Relaxed structures: P42/nmc HfO2(100) on I41/amd TiO2(112)

3 cells of HfO2(100) on 2 of TiO2(112), with [001] along [1-10]; the film is strained by +3.9% and +2.1% in the plane and −1.8% along its normal. The learned potential PET-MAD placed the film on the substrate, for up to three pairs of terminations. DFT then relaxed up to 6 Å on each side of the interface, with the rest of the substrate held and the rest of the film rigid, and the same atoms of each slab alone.

The interface (33 Hf, 130 O and 32 Ti atoms), relaxed in r2SCAN+rVV10:
195
Lattice="5.3533 0 0 0 10.9188 0 0 0 51.2" pbc="T T F"
O 5.276 2.22 6.672
O 4.09 4.95 6.673
O 5.276 7.679 6.672
O 4.09 10.409 6.673
Ti 4.228 1.005 7.659
Ti 5.136 3.733 7.658
Ti 4.228 6.464 7.659
Ti 5.136 9.193 7.658
O 0.067 0.151 8.652
O 3.947 2.88 8.653
O 0.067 5.61 8.652
O 3.947 8.339 8.653
O 2.679 0.786 8.914
O 1.334 3.515 8.915
O 2.679 6.245 8.914
O 1.334 8.975 8.915
Ti 2.595 2.453 9.941
Ti 1.419 5.182 9.938
Ti 2.595 7.912 9.941
Ti 1.419 10.641 9.938
O 1.326 1.464 10.907
O 2.688 4.193 10.908
O 1.326 6.923 10.907
O 2.688 9.653 10.908
O 3.99 2.121 11.291
O 0.023 4.851 11.29
O 3.99 7.58 11.291
O 0.023 10.311 11.29
Ti 0 1.102 12.253
Ti 4.015 3.832 12.253
Ti 0 6.561 12.253
Ti 4.015 9.291 12.253
O 4.015 0.102 13.225
O 0 2.831 13.225
O 4.015 5.561 13.225
O 0 8.291 13.225
O 1.338 0.79 13.613
O 2.677 3.52 13.613
O 1.338 6.249 13.613
O 2.677 8.979 13.613
Ti 1.338 2.519 14.585
Ti 2.677 5.249 14.585
Ti 1.338 7.979 14.585
Ti 2.677 10.709 14.585
O 2.677 1.519 15.558
O 1.338 4.249 15.558
O 2.677 6.978 15.558
O 1.338 9.708 15.558
O 0 2.208 15.945
O 4.015 4.937 15.945
O 0 7.667 15.945
O 4.015 10.397 15.945
Ti 4.015 1.207 16.918
Ti 0 3.937 16.918
Ti 4.015 6.667 16.918
Ti 0 9.396 16.918
O 0 0.207 17.891
O 4.015 2.937 17.891
O 0 5.666 17.891
O 4.015 8.396 17.891
O 2.677 0.895 18.278
O 1.338 3.625 18.278
O 2.677 6.355 18.278
O 1.338 9.084 18.278
Ti 2.677 2.625 19.251
Ti 1.338 5.354 19.251
Ti 2.677 8.084 19.251
Ti 1.338 10.814 19.251
O 1.268 7.109 20.138
O 1.322 1.585 20.216
O 2.702 4.359 20.205
O 2.654 9.807 20.283
O 4.017 2.27 20.575
O 0.03 5.035 20.596
O 5.332 10.426 20.644
O 3.972 7.772 20.658
Ti 4.116 3.966 21.46
Ti 5.275 6.776 21.571
Ti 3.996 9.54 21.633
Ti 0.051 1.201 21.678
O 5.348 2.944 22.513
O 4.138 5.701 22.63
O 1.496 6.51 22.648
O 4.044 0.24 22.703
O 5.291 8.418 22.698
O 2.841 3.635 22.82
O 1.37 0.923 22.91
O 2.713 9.102 23.056
Ti 1.512 2.798 23.657
Ti 2.479 5.476 23.694
Ti 1.409 8.242 23.897
Ti 2.706 0.008 24.224
O 1.193 4.388 24.467
O 1.278 9.762 24.938
O 2.302 6.817 24.967
O 2.309 1.895 25.075
O 3.529 10.572 25.694
O 3.285 4.463 26.77
O 0.755 7.969 26.82
O 0.778 4.467 26.944
Hf 1.931 2.765 27.008
Hf 2.007 9.698 26.992
O 1.169 0.758 27.14
Hf 1.972 6.244 27.088
O 3.258 8.01 27.102
Hf 4.636 4.405 28.347
O 3.329 2.463 28.439
Hf 4.76 8.015 28.416
O 3.424 10.148 28.526
O 0.594 2.682 28.685
O 3.26 6.119 28.695
O 0.53 6.239 28.711
O 0.705 9.706 28.711
Hf 5.174 0.706 28.754
O 1.327 0.75 30.291
O 4.063 4.23 30.339
O 4.038 8.169 30.338
O 4.011 0.832 30.435
Hf 2.388 2.622 30.401
Hf 2.402 9.818 30.379
Hf 2.251 6.216 30.485
O 1.438 4.391 30.576
O 1.433 8.047 30.57
Hf 5.074 0.762 32.142
O 0.706 2.583 32.143
O 3.389 2.584 32.141
Hf 5.074 4.402 32.142
O 0.706 6.223 32.143
O 3.389 6.224 32.141
Hf 5.074 8.042 32.142
O 0.706 9.862 32.143
O 3.389 9.863 32.141
O 1.367 0.759 33.893
O 4.037 0.755 33.892
Hf 2.353 2.58 33.893
O 1.367 4.398 33.893
O 4.037 4.394 33.892
Hf 2.353 6.22 33.893
O 1.367 8.038 33.893
O 4.037 8.034 33.892
Hf 2.353 9.86 33.893
Hf 5.074 0.762 35.644
O 0.706 2.583 35.645
O 3.389 2.584 35.643
Hf 5.074 4.402 35.644
O 0.706 6.223 35.645
O 3.389 6.224 35.643
Hf 5.074 8.042 35.644
O 0.706 9.862 35.645
O 3.389 9.863 35.643
O 1.367 0.759 37.395
O 4.037 0.755 37.394
Hf 2.353 2.58 37.395
O 1.367 4.398 37.395
O 4.037 4.394 37.394
Hf 2.353 6.22 37.395
O 1.367 8.038 37.395
O 4.037 8.034 37.394
Hf 2.353 9.86 37.395
Hf 5.074 0.762 39.146
O 0.706 2.583 39.147
O 3.389 2.584 39.145
Hf 5.074 4.402 39.146
O 0.706 6.223 39.147
O 3.389 6.224 39.145
Hf 5.074 8.042 39.146
O 0.706 9.862 39.147
O 3.389 9.863 39.145
O 1.387 0.765 40.766
Hf 2.283 2.587 40.774
O 1.387 4.405 40.766
Hf 2.283 6.227 40.774
O 1.387 8.044 40.766
Hf 2.283 9.866 40.774
O 4.043 0.761 40.949
O 4.043 4.4 40.949
O 4.043 8.04 40.949
O 0.326 2.582 42.748
O 3.082 2.583 42.671
O 0.326 6.222 42.748
O 3.082 6.223 42.671
O 0.326 9.861 42.748
O 3.082 9.862 42.671
Hf 4.517 0.762 43
Hf 4.517 4.402 43
Hf 4.517 8.041 43
Hf 1.771 2.584 44.184
Hf 1.771 6.224 44.184
Hf 1.771 9.864 44.184
O 0.653 0.764 44.523
O 3.111 0.763 44.468
O 0.653 4.403 44.523
O 3.111 4.402 44.468
O 0.653 8.043 44.523
O 3.111 8.042 44.468

The strained slab of P42/nmc HfO2(100) alone (33 Hf and 66 O atoms), relaxed in r2SCAN+rVV10:
99
Lattice="5.3533 0 0 0 10.9188 0 0 0 32" pbc="T T F"
O 0.605 0.748 7.136
O 0.605 4.388 7.136
O 0.605 8.028 7.136
O 3.065 0.748 7.186
O 3.065 4.388 7.186
O 3.065 8.027 7.186
Hf 1.724 2.568 7.475
Hf 1.724 6.208 7.475
Hf 1.724 9.847 7.475
Hf 4.474 0.749 8.651
Hf 4.474 4.388 8.651
Hf 4.474 8.028 8.651
O 0.291 2.568 8.911
O 0.291 6.208 8.911
O 0.291 9.848 8.911
O 3.051 2.568 8.972
O 3.051 6.208 8.972
O 3.051 9.848 8.972
O 4.001 0.748 10.699
O 4.001 4.388 10.699
O 4.001 8.028 10.699
O 1.349 0.749 10.88
Hf 2.249 2.569 10.872
O 1.349 4.388 10.879
Hf 2.249 6.208 10.872
O 1.349 8.028 10.879
Hf 2.249 9.848 10.872
Hf 5.044 0.748 12.498
O 0.676 2.569 12.499
O 3.359 2.57 12.498
Hf 5.044 4.388 12.498
O 0.676 6.208 12.499
O 3.359 6.209 12.498
Hf 5.044 8.027 12.498
O 0.676 9.848 12.499
O 3.359 9.849 12.498
O 1.337 0.744 14.25
O 4.007 0.74 14.249
O 1.337 4.384 14.25
O 4.007 4.38 14.249
O 1.337 8.024 14.25
O 4.007 8.02 14.249
Hf 2.323 2.566 14.25
Hf 2.323 6.206 14.25
Hf 2.323 9.845 14.25
Hf 5.044 0.748 16
O 0.676 2.569 16.001
O 3.359 2.57 16
Hf 5.044 4.388 16
O 0.676 6.208 16.001
O 3.359 6.209 16
Hf 5.044 8.027 16
O 0.676 9.848 16.001
O 3.359 9.849 16
O 1.337 0.744 17.752
O 4.007 0.74 17.751
Hf 2.323 2.566 17.752
O 1.337 4.384 17.752
O 4.007 4.38 17.751
Hf 2.323 6.206 17.752
O 1.337 8.024 17.752
O 4.007 8.02 17.751
Hf 2.323 9.845 17.752
Hf 5.044 0.748 19.503
O 0.676 2.569 19.503
O 3.359 2.57 19.502
Hf 5.044 4.388 19.503
O 0.676 6.208 19.503
O 3.359 6.209 19.502
Hf 5.044 8.027 19.503
O 0.676 9.848 19.503
O 3.359 9.849 19.502
O 1.357 0.751 21.123
Hf 2.253 2.573 21.131
O 1.357 4.39 21.123
Hf 2.253 6.212 21.131
O 1.357 8.03 21.123
Hf 2.253 9.852 21.131
O 4.013 0.746 21.306
O 4.013 4.386 21.306
O 4.013 8.026 21.306
O 3.052 2.569 23.028
O 3.052 6.208 23.028
O 3.052 9.848 23.028
O 0.296 2.568 23.105
O 0.296 6.207 23.105
O 0.296 9.847 23.105
Hf 4.487 0.748 23.357
Hf 4.487 4.388 23.357
Hf 4.487 8.027 23.357
Hf 1.741 2.57 24.541
Hf 1.741 6.209 24.541
Hf 1.741 9.849 24.541
O 3.081 0.748 24.825
O 3.081 4.388 24.825
O 3.081 8.028 24.825
O 0.623 0.749 24.88
O 0.623 4.389 24.88
O 0.623 8.028 24.88
